Relaxed crystal structures

GdNi2B2C (I4/mmm), relaxed in r2SCAN:
{"group": "I4/mmm", "cell": {"a": 3.564, "c": 10.277}, "sites": [["Gd", "2a", 0, 0, 0], ["C", "2b", 0, 0, 0.5], ["Ni", "4d", 0, 0.5, 0.25], ["B", "4e", 0, 0, 0.3546]]}

GdNiB4 (Cmmm), relaxed in r2SCAN:
{"group": "Cmmm", "cell": {"a": 7.304, "b": 9.35, "c": 3.438}, "sites": [["Gd", "4i", 0, 0.3005, 0], ["Ni", "4g", 0.1762, 0, 0], ["B", "4j", 0, 0.091, 0.5], ["B", "4h", 0.3704, 0, 0.5], ["B", "8q", 0.2224, 0.1539, 0.5]]}

GdCo3NiB4 (Pmn21), relaxed in r2SCAN:
{"group": "Pmn2_1", "cell": {"a": 5.044, "b": 6.98, "c": 4.999}, "sites": [["Gd", "2a", 0, 0.7504, 0.75], ["Ni", "2a", 0, 0.3841, 0.4986], ["Co", "2a", 0, 0.3823, 0.9938], ["Co", "4b", 0.2551, 0.8832, 0.2477], ["B", "2a", 0, 0.088, 0.0728], ["B", "2a", 0, 0.0839, 0.4228], ["B", "4b", 0.1725, 0.5916, 0.2479]]}

GdCrNiB6 (Imm2), relaxed in r2SCAN:
{"group": "Imm2", "cell": {"a": 6.361, "b": 3.14, "c": 8.249}, "sites": [["Gd", "2a", 0, 0, 0], ["Cr", "2b", 0, 0.5, 0.3359], ["Ni", "2b", 0, 0.5, 0.6497], ["B", "4c", 0.2356, 0, 0.2979], ["B", "4c", 0.2405, 0, 0.689], ["B", "4c", 0.1398, 0, 0.4945]]}

GdWNiB6 (Imm2), relaxed in r2SCAN:
{"group": "Imm2", "cell": {"a": 6.585, "b": 3.178, "c": 8.419}, "sites": [["Gd", "2a", 0, 0, 0], ["W", "2b", 0, 0.5, 0.3397], ["Ni", "2b", 0, 0.5, 0.6602], ["B", "4c", 0.2458, 0, 0.3061], ["B", "4c", 0.2334, 0, 0.692], ["B", "4c", 0.143, 0, 0.5031]]}

Gd2Ni3B6 (Cmmm), relaxed in r2SCAN:
{"group": "Cmmm", "cell": {"a": 7.753, "b": 8.684, "c": 3.482}, "sites": [["Gd", "4i", 0, 0.2752, 0], ["Ni", "4g", 0.2258, 0, 0], ["Ni", "2d", 0, 0, 0.5], ["B", "4h", 0.3862, 0, 0.5], ["B", "8q", 0.2351, 0.1485, 0.5]]}

GdFe3NiB4 (Pmn21), relaxed in r2SCAN:
{"group": "Pmn2_1", "cell": {"a": 4.969, "b": 7.111, "c": 5.132}, "sites": [["Gd", "2a", 0, 0.7527, 0.75], ["Ni", "2a", 0, 0.3916, 0.5007], ["Fe", "2a", 0, 0.3852, 0.9916], ["Fe", "4b", 0.2558, 0.88, 0.2437], ["B", "2a", 0, 0.0963, 0.0746], ["B", "2a", 0, 0.0959, 0.4134], ["B", "4b", 0.1732, 0.5926, 0.2494]]}

GdCo2Ni2B4 (Pmmn), relaxed in r2SCAN:
{"group": "Pmmn", "origin": 2, "cell": {"a": 4.999, "b": 5.046, "c": 6.985}, "sites": [["Gd", "2a", 0.25, 0.25, 0.2494], ["Co", "4e", 0.25, 0.0045, 0.8834], ["Ni", "4f", 0.5007, 0.25, 0.6156], ["B", "4e", 0.25, 0.5786, 0.5936], ["B", "4f", 0.5749, 0.25, 0.9154]]}

GdCo4B4 (P42/n), relaxed in r2SCAN:
{"group": "P4_2/n", "origin": 2, "cell": {"a": 6.937, "c": 3.77}, "sites": [["Gd", "2b", 0.25, 0.25, 0.75], ["Co", "8g", 0.6083, 0.1328, 0.1427], ["B", "8g", 0.5473, 0.4116, 0.146]]}

GdCo2Ni2B4 (P42mc), relaxed in r2SCAN:
{"group": "P4_2mc", "cell": {"a": 5.02, "c": 6.988}, "sites": [["Gd", "2c", 0, 0.5, 0.75], ["Co", "4d", 0.254, 0, 0.8831], ["Ni", "4e", 0.25, 0.5, 0.1148], ["B", "4d", 0.1712, 0, 0.5886], ["B", "4e", 0.3245, 0.5, 0.4105]]}
